Relaxed structures: P6/mmm LaGa2(10-12) on Ia-3d Y3Al5O12(100)

4 cells of LaGa2(10-12) on 1 of Y3Al5O12(100), with [14-5-3] along [001]; the film is strained by −1.1% and −2.1% in the plane and +1.3% along its normal. The learned potential PET-MAD placed the film on the substrate, for up to three pairs of terminations. DFT then relaxed up to 6 Å on each side of the interface, with the rest of the substrate held and the rest of the film rigid, and the same atoms of each slab alone.

The interface (70 Al, 56 Ga, 28 La, 168 O and 42 Y atoms), relaxed in r2SCAN+rVV10:
364
Lattice="11.9803 0 0 0 11.9803 0 0 0 48" pbc="T T F"
O 3.439 8.163 6.719
Y 3.051 6.218 7
O 6.467 0.231 7.26
O 0.71 5.678 7.307
O 5.258 6.114 7.366
Al 8.243 7.058 7.375
O 7.055 8.278 7.639
O 9.736 7.795 7.815
O 8.181 5.45 7.918
O 1.259 9.338 7.901
O 10.672 3.393 7.965
O 4.756 2.677 8.061
O 2.216 1.452 8.213
Al 3.095 9.035 8.199
Al 6.03 1.472 8.329
O 3.797 10.694 8.312
Al 11.917 4.566 8.441
Y 6.052 10.543 8.397
Al 5.759 7.373 8.476
Y 0.175 7.465 8.462
Y 5.931 4.468 8.579
Y 0.064 1.6 8.651
O 7.38 2.679 8.746
Al 9.174 2.773 8.722
Al 3.051 2.941 8.725
O 3.469 4.728 8.84
O 9.759 1.133 8.887
O 2.385 7.197 8.938
Al 9.351 9.175 8.89
O 8.444 10.629 8.925
O 1.111 3.478 9.208
O 4.723 8.543 9.213
Al 0.687 10.15 9.284
O 11.034 9.409 9.414
O 5.476 0.472 9.742
O 11.26 5.708 9.678
Y 3.119 0.079 9.788
O 6.52 6.376 9.782
O 0.582 11.776 9.757
Al 9.02 11.941 9.937
Al 2.938 5.939 10.017
Y 8.964 5.95 10.034
O 9.313 3.623 10.339
O 8.681 8.306 10.34
O 2.216 9.74 10.3
O 3.353 2.392 10.417
O 5.647 4.16 10.914
O 6.375 10.197 10.909
O 11.594 1.82 10.963
O 0.379 7.727 10.997
O 7.821 0.639 11.118
O 1.749 5.366 11.194
O 4.16 6.527 11.162
O 10.181 11.38 11.188
Y 4.468 9.026 11.425
Al 5.993 0 11.473
Al 5.955 6.003 11.518
Al 11.968 5.985 11.524
Al 7.481 8.982 11.524
Al 0 0.039 11.565
Y 1.491 2.988 11.568
Al 4.508 2.977 11.577
Y 7.472 2.958 11.586
Al 10.475 3.022 11.559
Y 10.499 8.947 11.666
Al 1.444 8.953 11.653
O 1.763 0.623 11.937
O 7.78 5.383 11.893
O 10.187 6.591 11.913
O 4.196 11.361 11.858
O 6.319 7.794 12.137
O 5.641 1.784 12.197
O 11.581 4.232 12.158
O 0.322 10.181 12.216
O 9.354 2.389 12.751
O 3.363 3.601 12.751
O 2.627 8.379 12.751
O 8.617 9.591 12.751
Al 2.995 0 13.035
Y 8.985 0 13.035
Y 2.995 5.99 13.035
Al 8.985 5.99 13.035
O 11.374 0.368 13.32
O 5.384 5.622 13.32
O 0.606 6.359 13.32
O 6.596 11.612 13.32
O 1.213 2.627 13.927
O 7.203 3.363 13.927
O 10.768 8.617 13.927
O 4.777 9.354 13.927
O 3.601 1.213 14.165
O 9.591 4.777 14.165
O 8.379 7.203 14.165
O 2.389 10.768 14.165
Al 0 1.498 14.533
Y 5.99 1.498 14.533
Al 2.995 2.995 14.533
Al 8.985 2.995 14.533
Y 0 4.493 14.533
Al 5.99 4.493 14.533
Al 0 7.488 14.533
Y 5.99 7.488 14.533
Al 2.995 8.985 14.533
Al 8.985 8.985 14.533
Y 0 10.483 14.533
Al 5.99 10.483 14.533
O 8.379 1.213 14.901
O 2.389 4.777 14.901
O 3.601 7.203 14.901
O 9.591 10.768 14.901
O 10.768 2.627 15.139
O 4.777 3.363 15.139
O 1.213 8.617 15.139
O 7.203 9.354 15.139
O 0.606 0.368 15.746
O 6.596 5.622 15.746
O 11.374 6.359 15.746
O 5.384 11.612 15.746
Y 2.995 0 16.031
Al 8.985 0 16.031
Al 2.995 5.99 16.031
Y 8.985 5.99 16.031
O 2.627 2.389 16.315
O 8.617 3.601 16.315
O 9.354 8.379 16.315
O 3.363 9.591 16.315
O 6.359 1.782 16.922
O 0.368 4.208 16.922
O 5.622 7.772 16.922
O 11.612 10.198 16.922
O 10.198 0.606 17.16
O 4.208 5.384 17.16
O 1.782 6.596 17.16
O 7.772 11.374 17.16
Al 0 0 17.528
Al 5.99 0 17.528
Al 1.498 2.995 17.528
Y 4.493 2.995 17.528
Al 7.488 2.995 17.528
Y 10.483 2.995 17.528
Al 0 5.99 17.528
Al 5.99 5.99 17.528
Y 1.498 8.985 17.528
Al 4.493 8.985 17.528
Y 7.488 8.985 17.528
Al 10.483 8.985 17.528
O 4.208 0.606 17.896
O 10.198 5.384 17.896
O 7.772 6.596 17.896
O 1.782 11.374 17.896
O 0.368 1.782 18.134
O 6.359 4.208 18.134
O 11.612 7.772 18.134
O 5.622 10.198 18.134
O 8.617 2.389 18.741
O 2.627 3.601 18.741
O 3.363 8.379 18.741
O 9.354 9.591 18.741
Al 2.995 0 19.026
Y 8.985 0 19.026
Y 2.995 5.99 19.026
Al 8.985 5.99 19.026
O 6.596 0.368 19.311
O 0.606 5.622 19.311
O 5.384 6.359 19.311
O 11.374 11.612 19.311
O 4.777 2.627 19.917
O 10.768 3.363 19.917
O 7.203 8.617 19.917
O 1.213 9.354 19.917
O 2.389 1.213 20.155
O 8.379 4.777 20.155
O 9.591 7.203 20.155
O 3.601 10.768 20.155
Y 0 1.498 20.523
Al 5.99 1.498 20.523
Al 2.995 2.995 20.523
Al 8.985 2.995 20.523
Al 0 4.493 20.523
Y 5.99 4.493 20.523
Y 0 7.488 20.523
Al 5.99 7.488 20.523
Al 2.995 8.985 20.523
Al 8.985 8.985 20.523
Al 0 10.483 20.523
Y 5.99 10.483 20.523
O 9.591 1.213 20.892
O 3.601 4.777 20.892
O 2.389 7.203 20.892
O 8.379 10.768 20.892
O 7.203 2.627 21.129
O 1.213 3.363 21.129
O 4.777 8.617 21.129
O 10.768 9.354 21.129
O 5.384 0.368 21.736
O 11.374 5.622 21.736
O 6.596 6.359 21.736
O 0.606 11.612 21.736
Y 2.995 0 22.021
Al 8.985 0 22.021
Al 2.995 5.99 22.021
Y 8.985 5.99 22.021
O 3.363 2.389 22.305
O 9.354 3.601 22.305
O 8.617 8.379 22.305
O 2.627 9.591 22.305
O 11.625 1.773 22.902
O 5.623 4.22 22.887
O 0.368 7.755 22.915
O 6.35 10.198 22.894
O 7.766 0.597 23.145
O 10.219 11.392 23.141
O 1.789 5.375 23.163
O 4.194 6.59 23.184
Y 1.484 2.984 23.488
Al 4.492 3.02 23.48
Y 7.479 2.994 23.472
Al 10.499 2.991 23.479
Al 0.022 5.969 23.522
Al 5.973 5.993 23.523
Al 1.504 8.964 23.501
Y 4.49 9.005 23.494
Al 7.494 9.007 23.512
Y 10.486 8.978 23.507
Al 0.034 11.974 23.528
Al 5.967 11.975 23.523
O 1.8 0.592 23.912
O 7.769 5.378 23.886
O 10.209 6.549 23.912
O 4.185 11.378 23.907
O 5.617 1.816 24.105
O 11.608 4.184 24.149
O 6.346 7.807 24.132
O 0.377 10.182 24.091
O 9.337 2.385 24.627
O 3.339 3.662 24.658
O 2.651 8.334 24.696
O 8.645 9.628 24.69
Al 8.976 5.956 25.046
Y 9.014 11.962 24.989
Al 2.99 11.965 25.133
Y 3.011 5.977 25.184
O 5.394 5.641 25.311
O 0.631 6.291 25.31
O 6.54 11.639 25.277
O 11.392 0.31 25.361
O 10.807 8.651 25.849
O 1.208 2.496 25.913
O 7.196 3.412 25.928
O 3.663 1.264 26.147
O 8.418 7.216 26.101
O 4.731 9.527 26.069
O 2.297 10.692 26.121
Al 2.996 2.954 26.282
Al 9.026 2.966 26.327
O 9.499 4.782 26.274
Y 5.92 1.587 26.43
Y 6.05 7.566 26.439
Al 2.95 8.989 26.406
Y 0.107 10.428 26.446
Y 11.96 4.427 26.52
Al 11.96 7.454 26.463
Al 8.972 8.972 26.5
Al 11.918 1.457 26.639
Al 6.016 4.559 26.561
Al 6.084 10.54 26.587
O 8.324 1.304 26.715
O 10.705 2.668 26.947
O 3.725 7.319 26.902
O 4.684 3.477 27.041
O 7.219 9.307 26.987
O 9.416 10.774 26.96
O 2.281 4.461 27.12
O 1.244 8.505 27.065
O 6.749 5.753 27.673
O 11.44 6.321 27.731
Al 8.347 11.92 27.828
O 6.46 11.789 27.86
Y 9.068 6.208 28.146
O 9.48 8.318 28.174
Ga 3.758 7.25 28.872
Ga 0.086 0.447 29.09
La 3.451 4.135 29.242
Ga 6.037 6.097 29.54
Ga 0.765 10.022 29.455
Ga 3.142 9.547 29.581
La 0.653 7.01 29.71
Ga 9.57 0.804 29.772
Ga 8.817 3.186 29.806
Ga 6.348 3.596 29.835
La 9.72 9.748 29.817
La 6.58 0.764 30.172
Ga 1.599 1.818 30.616
Ga 10.484 4.71 30.798
Ga 7.515 7.677 30.902
Ga 0.847 4.099 31.245
Ga 4.477 10.688 31.208
Ga 9.823 6.979 31.492
Ga 3.739 1.084 31.555
Ga 6.805 9.93 31.643
La 4.581 7.736 31.925
La 1.601 10.916 32.135
La 10.733 1.875 32.176
La 7.635 4.891 32.218
Ga 5.402 2.68 32.431
Ga 8.481 11.632 32.399
Ga 2.342 5.583 32.49
Ga 11.403 8.607 32.452
Ga 4.486 4.75 33.431
Ga 1.536 7.742 33.374
Ga 7.5 1.721 33.476
Ga 10.509 10.688 33.465
La 2.291 2.582 33.901
La 11.325 5.522 33.902
La 8.343 8.507 33.944
La 5.337 11.57 33.981
Ga 0.058 0.272 34.605
Ga 9.043 3.267 34.605
Ga 6.048 6.262 34.605
Ga 3.053 9.257 34.605
Ga 11.274 2.503 35.25
Ga 8.279 5.498 35.25
Ga 5.284 8.493 35.25
Ga 2.289 11.488 35.25
La 9.012 0.242 35.895
La 6.017 3.237 35.895
La 3.022 6.232 35.895
La 0.027 9.227 35.895
Ga 3.76 0.99 36.527
Ga 0.764 3.985 36.527
Ga 9.75 6.98 36.527
Ga 6.755 9.975 36.527
Ga 5.972 0.208 37.209
Ga 2.977 3.203 37.209
Ga 11.963 6.198 37.209
Ga 8.967 9.193 37.209
La 0.732 0.947 37.719
La 9.717 3.942 37.719
La 6.722 6.937 37.719
La 3.727 9.932 37.719
Ga 7.466 1.7 38.46
Ga 4.471 4.695 38.46
Ga 1.475 7.69 38.46
Ga 10.461 10.685 38.46
Ga 9.723 0.962 39.139
Ga 6.728 3.957 39.139
Ga 3.733 6.952 39.139
Ga 0.738 9.947 39.139
La 4.463 1.689 39.698
La 1.468 4.684 39.698
La 10.453 7.679 39.698
La 7.458 10.674 39.698
Ga 11.204 2.443 40.568
Ga 8.209 5.438 40.568
Ga 5.214 8.433 40.568
Ga 2.219 11.428 40.568
Ga 1.636 1.857 40.769
Ga 10.621 4.853 40.769
Ga 7.626 7.848 40.769
Ga 4.631 10.843 40.769
La 8.249 2.485 41.346
La 5.254 5.48 41.346
La 2.259 8.475 41.346
La 11.244 11.47 41.346

The strained slab of P6/mmm LaGa2(10-12) alone (56 Ga and 28 La atoms), relaxed in r2SCAN+rVV10:
84
Lattice="11.9803 0 0 0 11.9803 0 0 0 25.6" pbc="T T F"
Ga 9.659 0.889 6.681
Ga 6.665 3.884 6.681
Ga 3.669 6.879 6.681
Ga 0.675 9.874 6.68
Ga 0.007 0.221 7.199
Ga 8.992 3.216 7.2
Ga 5.997 6.211 7.199
Ga 3.002 9.206 7.2
La 6.78 1.004 7.452
La 3.785 3.999 7.451
La 0.79 6.995 7.452
La 9.775 9.989 7.451
Ga 1.584 1.799 8.29
Ga 10.569 4.794 8.29
Ga 7.574 7.789 8.29
Ga 4.579 10.784 8.29
Ga 3.844 1.063 8.967
Ga 0.849 4.059 8.966
Ga 9.834 7.054 8.967
Ga 6.839 10.049 8.967
La 10.649 1.878 9.547
La 7.653 4.873 9.547
La 4.659 7.868 9.547
La 1.663 10.863 9.547
Ga 5.423 2.643 9.972
Ga 2.428 5.638 9.972
Ga 11.413 8.633 9.972
Ga 8.418 11.629 9.972
Ga 7.543 1.768 10.886
Ga 4.548 4.763 10.886
Ga 1.553 7.758 10.886
Ga 10.538 10.753 10.886
La 2.354 2.57 11.386
La 11.34 5.565 11.386
La 8.344 8.56 11.386
La 5.35 11.555 11.386
Ga 0.088 0.302 12.061
Ga 9.074 3.297 12.061
Ga 6.079 6.292 12.061
Ga 3.084 9.287 12.061
Ga 11.305 2.533 12.706
Ga 8.31 5.528 12.706
Ga 5.315 8.523 12.706
Ga 2.32 11.518 12.706
La 9.043 0.271 13.351
La 6.048 3.266 13.351
La 3.053 6.261 13.351
La 0.058 9.257 13.351
Ga 3.79 1.02 13.983
Ga 0.795 4.015 13.983
Ga 9.781 7.01 13.983
Ga 6.785 10.005 13.983
Ga 6.003 0.238 14.666
Ga 3.008 3.233 14.666
Ga 0.013 6.228 14.666
Ga 8.998 9.223 14.666
La 0.763 0.977 15.176
La 9.748 3.972 15.176
La 6.753 6.967 15.176
La 3.758 9.962 15.176
Ga 7.497 1.73 15.916
Ga 4.501 4.725 15.916
Ga 1.506 7.72 15.916
Ga 10.492 10.715 15.916
Ga 9.754 0.992 16.595
Ga 6.759 3.986 16.595
Ga 3.764 6.982 16.595
Ga 0.769 9.977 16.595
La 4.494 1.718 17.154
La 1.498 4.714 17.154
La 10.484 7.709 17.154
La 7.489 10.704 17.154
Ga 11.235 2.473 18.024
Ga 8.24 5.468 18.024
Ga 5.245 8.463 18.024
Ga 2.25 11.458 18.024
Ga 1.666 1.887 18.225
Ga 10.652 4.882 18.225
Ga 7.657 7.877 18.225
Ga 4.662 10.872 18.225
La 8.28 2.515 18.803
La 5.285 5.51 18.803
La 2.29 8.505 18.803
La 11.275 11.5 18.803
